Relaxed surfaces of Ca2GaReO6 (P21/c)

Miller indices refer to the conventional cell with roughly a = 5.4 Å, b = 5.5 Å, c = 9.3 Å, beta = 125.0°. A slab's termination, or an adsorbate's site, needn't be the most stable one. Unless it was free, the lattice is the bulk crystal's, which may come from another functional.

A (10-1) slab (8 Ca, 4 Ga, 24 O and 4 Re atoms, net moment 4 μB), relaxed in r2SCAN:
40
Lattice="5.4956 0 0 0 7.6351 0 0 0 26.2678" pbc="T T F"
O 1.615 7.223 7.691
O 4.336 7.363 8.221
O 2.811 1.779 8.906
Ga 2.79 3.814 9.046
Re 2.734 7.576 8.973
Ca 0.256 5.778 9.132
Ca 5.208 1.776 9.299
O 2.634 5.848 9.67
O 1.004 3.6 9.944
O 1.16 0.29 10.227
O 3.901 3.48 10.712
O 3.904 0.312 10.772
O 5.39 5.728 11.375
Ca 2.504 1.845 11.721
Re 0.001 3.832 11.731
Ga 0.005 0.021 11.836
Ca 3.051 5.811 11.928
O 0.153 1.948 12.203
O 1.634 4.135 12.78
O 1.624 7.334 12.9
O 4.372 4.155 13.368
O 4.382 7.354 13.488
O 2.901 1.905 14.065
Ca 0.304 5.677 14.339
Ga 2.752 3.833 14.432
Re 2.749 0.022 14.536
Ca 5.251 2.008 14.547
O 2.642 5.761 14.893
O 1.156 3.541 15.496
O 1.153 0.374 15.555
O 3.908 3.564 16.041
O 3.751 0.254 16.324
O 5.381 5.64 16.598
Ca 2.46 2.077 16.968
Ca 3.004 5.711 17.136
Ga 0.043 0.04 17.222
Re 5.482 3.913 17.295
O 0.064 2.075 17.361
O 1.588 4.126 18.046
O 4.362 4.266 18.577

A (10-3) slab (16 Ca, 8 Ga, 48 O and 8 Re atoms, net moment 12 μB), relaxed in r2SCAN:
80
Lattice="5.4956 0 0 0 13.2531 0 0 0 27.1019" pbc="T T F"
O 0.324 3.299 6.816
O 0.094 0.654 7.2
O 3.349 1.975 7.81
Re 5.074 2.185 7.928
Ca 0.462 5.408 8.031
O 2.886 11.806 8.043
Ga 0.154 8.749 8.072
Ca 5.329 11.878 8.181
O 2.616 5.648 8.41
O 4.759 3.807 9.049
O 1.684 9.499 9.153
O 5.396 7.239 9.283
O 4.381 9.888 9.302
O 0.294 1.602 9.538
Re 2.816 10.947 9.61
Ca 2.508 0.869 9.745
Ga 3.081 4.507 9.731
Ca 3.048 7.583 9.673
O 1.158 12.083 9.996
O 4.035 12.485 10.238
O 1.193 5.182 10.723
O 2.845 2.94 10.752
O 3.955 5.604 11.01
Ca 5.417 3.241 11.245
Re 0.097 6.626 11.245
Ca 0.304 9.896 11.272
Ga 0.058 13.1 11.268
O 1.617 7.816 11.53
O 2.714 10.416 11.452
O 4.399 8.135 11.785
O 1.679 0.666 11.983
O 4.488 1.135 12.24
O 5.434 11.768 12.598
Re 2.823 2.212 12.674
Ca 2.526 5.389 12.824
Ga 2.814 8.804 12.801
Ca 3.072 12.177 12.912
O 0.237 5.935 13.113
O 1.201 3.282 13.154
O 3.974 3.676 13.41
O 1.226 9.53 13.692
O 3.949 9.924 13.948
O 2.984 7.27 13.989
Ca 0.325 1.028 14.19
Ga 0.066 4.401 14.301
Ca 5.273 7.816 14.278
Re 0.075 10.993 14.428
O 2.686 1.438 14.503
O 1.74 12.07 14.862
O 4.427 12.54 15.119
O 1.651 5.07 15.317
O 5.462 2.789 15.65
O 4.365 5.389 15.572
Ga 2.806 0.105 15.833
Ca 3.052 3.309 15.83
Re 2.845 6.579 15.856
Ca 2.669 9.964 15.857
O 1.207 7.601 16.092
O 0.097 10.265 16.35
O 3.941 8.023 16.379
O 1.287 0.72 16.864
O 3.906 1.123 17.106
Ca 0.3 5.622 17.429
Ga 0.333 8.699 17.371
Ca 5.256 12.336 17.356
Re 0.068 2.258 17.492
O 3.042 11.603 17.564
O 1.633 3.317 17.8
O 2.649 5.966 17.818
O 4.431 3.707 17.948
O 2.011 9.398 18.053
O 5.364 7.557 18.691
Ca 2.581 1.327 18.921
Ga 2.902 4.456 19.03
O 0.138 1.399 19.059
Ca 3.21 7.797 19.071
Re 2.326 11.02 19.174
O 0.601 11.23 19.292
O 2.841 12.551 19.902
O 3.072 9.906 20.286
